Relaxed surfaces of Y2ThCo (Pnma)

Miller indices refer to the conventional cell with roughly a = 7.0 Å, b = 9.7 Å, c = 6.3 Å. A slab's termination, or an adsorbate's site, needn't be the most stable one. Unless it was free, the lattice is the bulk crystal's, which may come from another functional.

A (010) slab with C added as an adsorbate (1 C, 4 Co, 4 Th and 8 Y atoms), relaxed in r2SCAN with the first 8 atoms held:
17
Lattice="6.2929 0 0 0 6.9608 0 0 0 24.0438" pbc="T T F"
Y 4.288 2.278 6.746
Y 5.152 5.759 6.746
Th 1.009 3.061 8.262
Th 2.137 6.541 8.262
Co 6.105 0.911 8.375
Co 3.334 4.391 8.375
Y 4.257 2.31 10.122
Y 5.183 5.79 10.122
Y 1.159 1.249 11.313
Y 1.906 4.699 11.407
C 5.824 1.385 12.925
Co 6.288 6.215 12.96
Co 2.757 2.813 13.206
Th 5.041 3.668 13.282
Th 3.899 0.288 13.387
Y 0.963 1.435 14.744
Y 1.541 4.891 14.788

A (010) slab with C added as an adsorbate (1 C, 4 Co, 4 Th and 8 Y atoms, net moment 0.6 μB), relaxed in r2SCAN with the first 8 atoms held:
17
Lattice="6.2929 0 0 0 6.9608 0 0 0 24.0438" pbc="T T F"
Y 4.288 2.278 6.746
Y 5.152 5.759 6.746
Th 1.009 3.061 8.262
Th 2.137 6.541 8.262
Co 6.105 0.911 8.375
Co 3.334 4.391 8.375
Y 4.257 2.31 10.122
Y 5.183 5.79 10.122
Y 1.161 1.163 11.417
Y 2.022 4.724 11.475
Co 6.195 6.017 12.977
Co 3.05 2.727 13.144
Th 5.256 3.826 13.323
C 1.721 6.48 13.288
Th 4.013 0.409 13.405
Y 1.159 1.261 14.774
Y 1.957 4.814 14.886

A (010) slab (4 Co, 4 Th and 8 Y atoms, net moment 0.9 μB), relaxed in r2SCAN with the first 8 atoms held:
16
Lattice="6.2929 0 0 0 6.9608 0 0 0 24.0438" pbc="T T F"
Y 4.288 2.278 6.746
Y 5.152 5.759 6.746
Th 1.009 3.061 8.262
Th 2.137 6.541 8.262
Co 6.105 0.911 8.375
Co 3.334 4.391 8.375
Y 4.257 2.31 10.122
Y 5.183 5.79 10.122
Y 1.112 1.174 11.421
Y 2.036 4.656 11.423
Co 2.951 2.579 13.168
Co 0.181 6.056 13.173
Th 4.162 0.425 13.289
Th 5.285 3.892 13.281
Y 1.141 1.202 14.799
Y 1.999 4.683 14.798

A (010) slab with O added as an adsorbate (4 Co, 1 O, 4 Th and 8 Y atoms, net moment 0.4 μB), relaxed in r2SCAN with the first 8 atoms held:
17
Lattice="6.2929 0 0 0 6.9608 0 0 0 24.0438" pbc="T T F"
Y 4.288 2.278 6.746
Y 5.152 5.759 6.746
Th 1.009 3.061 8.262
Th 2.137 6.541 8.262
Co 6.105 0.911 8.375
Co 3.334 4.391 8.375
Y 4.257 2.31 10.122
Y 5.183 5.79 10.122
Y 1.12 1.159 11.431
Y 2.018 4.633 11.433
Co 3.094 2.559 13.14
Co 0.201 6.086 13.146
Th 4.15 0.417 13.226
Th 5.347 3.92 13.399
Y 1.192 1.334 14.873
Y 1.949 4.694 14.912
O 0.394 3.273 15.239
